Relaxed crystal structures

LiAuS (Fddd), relaxed in r2SCAN+D4:
{"group": "Fddd", "origin": 2, "cell": {"a": 8.94, "b": 8.977, "c": 11.201}, "sites": [["Au", "16c", 0, 0, 0], ["S", "16e", 0.836, 0.125, 0.125], ["Li", "16g", 0.125, 0.125, 0.4764]]}

LiI3 (C2), relaxed in r2SCAN+D4:
{"group": "C2", "cell": {"a": 5.654, "b": 7.165, "c": 9.508, "beta": 126.9}, "sites": [["I", "2a", 0, 0, 0], ["I", "4c", -0.0189, -0.0176, 0.3012], ["Li", "2b", 0, 0.2863, 0.5]]}

LiI3 (P42/m), relaxed in r2SCAN+D4:
{"group": "P4_2/m", "cell": {"a": 6.743, "c": 7.636}, "sites": [["Li", "2e", 0, 0, 0.25], ["I", "2c", 0, 0.5, 0], ["I", "4j", 0.2683, 0.8429, 0]]}

LiI3 (R32), relaxed in r2SCAN+D4:
{"group": "R32", "cell": {"a": 15.237, "c": 10.182}, "sites": [["Li", "9d", 0.3857, 0, 0], ["I", "9d", 0.7595, 0, 0], ["I", "18f", 0.2063, 0.8406, 0.1003]]}

LiI3 (P42/mcm), relaxed in r2SCAN+D4:
{"group": "P4_2/mcm", "cell": {"a": 6.649, "c": 8.508}, "sites": [["I", "2a", 0, 0, 0], ["I", "4i", 0.3097, 0.3097, 0], ["Li", "2d", 0.5, 0.5, 0.25]]}

LiIBr2 (P42/m), relaxed in r2SCAN+D4:
{"group": "P4_2/m", "cell": {"a": 6.363, "c": 7.205}, "sites": [["Li", "2e", 0, 0, 0.25], ["I", "2c", 0, 0.5, 0], ["Br", "4j", 0.252, 0.8468, 0]]}

Li3AuS2 (Ibam), relaxed in r2SCAN+D4:
{"group": "Ibam", "cell": {"a": 5.757, "b": 11.21, "c": 6.265}, "sites": [["Au", "4c", 0, 0, 0], ["Li", "4b", 0.5, 0, 0.25], ["Li", "8g", 0, 0.2272, 0.25], ["S", "8j", 0.2945, 0.1414, 0]]}

LiI3 (P42/m), relaxed in r2SCAN:
{"group": "P4_2/m", "cell": {"a": 6.871, "c": 7.676}, "sites": [["Li", "2e", 0, 0, 0.25], ["I", "2c", 0, 0.5, 0], ["I", "4j", 0.26, 0.8403, 0]]}

LiAuC2 (P-6m2), relaxed in r2SCAN+D4:
{"group": "P-6m2", "cell": {"a": 3.749, "c": 5.196}, "sites": [["Au", "1a", 0, 0, 0], ["C", "2g", 0, 0, 0.3808], ["Li", "1d", "1/3", "2/3", 0.5]]}
